Relaxed point defects in GaAlSbAs (R3m)

Each is one defect in a periodic cell, named by the atoms that it adds and removes. Nearby atoms may have rearranged, and its site needn't be the most stable one. Unless it was free, the lattice is the bulk crystal's, which may come from another functional.

Ga in place of one As atom (Al24As23Ga25Sb24, charge -2), relaxed in r2SCAN:
96
Lattice="4.1938 -12.1065 -6.8504 8.3877 -9.6852 6.8504 -10.4846 -10.8959 0" pbc="T T T"
As -2.087 -20.568 -6.113
As 0.007 -16.941 -6.083
As 2.09 -13.321 -6.089
Al -2.099 -20.589 -3.66
Al -4.22 -24.206 -3.63
Al -0.007 -24.221 -3.632
Al -6.292 -20.617 -3.631
Al 2.101 -20.588 -3.637
Al -4.203 -16.971 -3.611
Al 0.006 -16.953 -3.625
Al 4.208 -16.948 -3.639
Al -2.085 -13.321 -3.626
Al 2.122 -13.308 -3.632
Al 0.01 -9.684 -3.649
Sb -2.107 -25.42 -2.653
Sb 2.102 -25.42 -2.651
Sb -4.169 -21.781 -2.656
Sb -0.001 -21.795 -2.653
Sb 4.203 -21.796 -2.66
Sb -0.005 -7.265 -2.653
Sb -6.297 -18.181 -2.643
Sb -2.091 -18.168 -2.646
Sb 2.106 -18.165 -2.648
Sb 6.295 -18.173 -2.649
Sb 4.194 -14.553 -2.642
Sb -4.186 -14.534 -2.647
Sb 0.013 -14.526 -2.647
Sb -2.093 -10.893 -2.648
Sb 2.075 -10.886 -2.65
Ga 4.181 -29.064 -0.007
Ga 2.096 -25.431 0
Ga 6.272 -25.437 0.003
Ga -0.002 -21.823 0.006
Ga 4.214 -21.791 -0.009
Ga 8.399 -21.765 0
Ga 2.071 -18.162 0.009
Ga 10.48 -18.159 -0.009
Ga -2.116 -18.149 0.01
Ga 6.306 -18.147 0.002
Ga -4.202 -14.528 0.003
Ga 0.007 -14.508 0.013
Ga 8.371 -14.528 0.005
Ga 4.187 -14.425 0.043
Ga 2.188 -10.95 0.032
Ga 6.194 -10.953 0.031
Ga -6.314 -10.897 -0.006
Ga -2.105 -10.91 0.009
Ga -4.18 -7.255 -0.024
Ga 0.024 -7.253 -0.002
Ga 4.187 -7.281 0.011
Ga -2.064 -3.639 0.01
Ga 2.095 -3.634 -0.009
As -2.092 -22.995 0.737
As -4.181 -19.37 0.738
As 2.096 -15.754 0.741
As 6.282 -15.749 0.738
As -0.011 -12.08 0.745
As 2.08 -8.472 0.744
As 2.087 -30.269 0.757
As -0.001 -26.631 0.756
As 4.18 -26.649 0.787
As 2.12 -23.001 0.757
As 6.305 -23.001 0.766
As -0.017 -19.39 0.754
As 4.194 -19.363 0.753
As 8.385 -19.354 0.76
As -6.294 -15.738 0.756
As -2.092 -15.72 0.756
As -8.403 -12.105 0.758
As -4.22 -12.099 0.759
Ga 4.189 -12.104 0.824
As -2.089 -8.47 0.754
As 0.015 -4.846 0.77
Al 0.003 -26.648 3.215
Al -2.103 -23.02 3.192
Al 2.107 -23.011 3.214
Al -4.208 -19.382 3.194
Al -0.005 -19.378 3.211
Al 4.202 -19.371 3.212
Al -6.295 -15.739 3.216
Al -2.098 -15.74 3.215
Al 2.094 -15.728 3.197
Al 6.303 -15.728 3.19
Al 0.015 -12.119 3.201
Al 4.212 -12.122 3.242
Al 2.115 -8.485 3.196
Sb 0.003 -24.216 4.189
Sb -2.103 -20.59 4.183
Sb 2.1 -20.583 4.192
Sb -4.194 -16.955 4.191
Sb 0.004 -16.949 4.193
Sb 4.2 -16.939 4.177
Sb 2.102 -13.319 4.23
Sb 6.306 -13.326 4.24
Sb 4.195 -9.693 4.227
Ga 8.37 -9.693 6.834
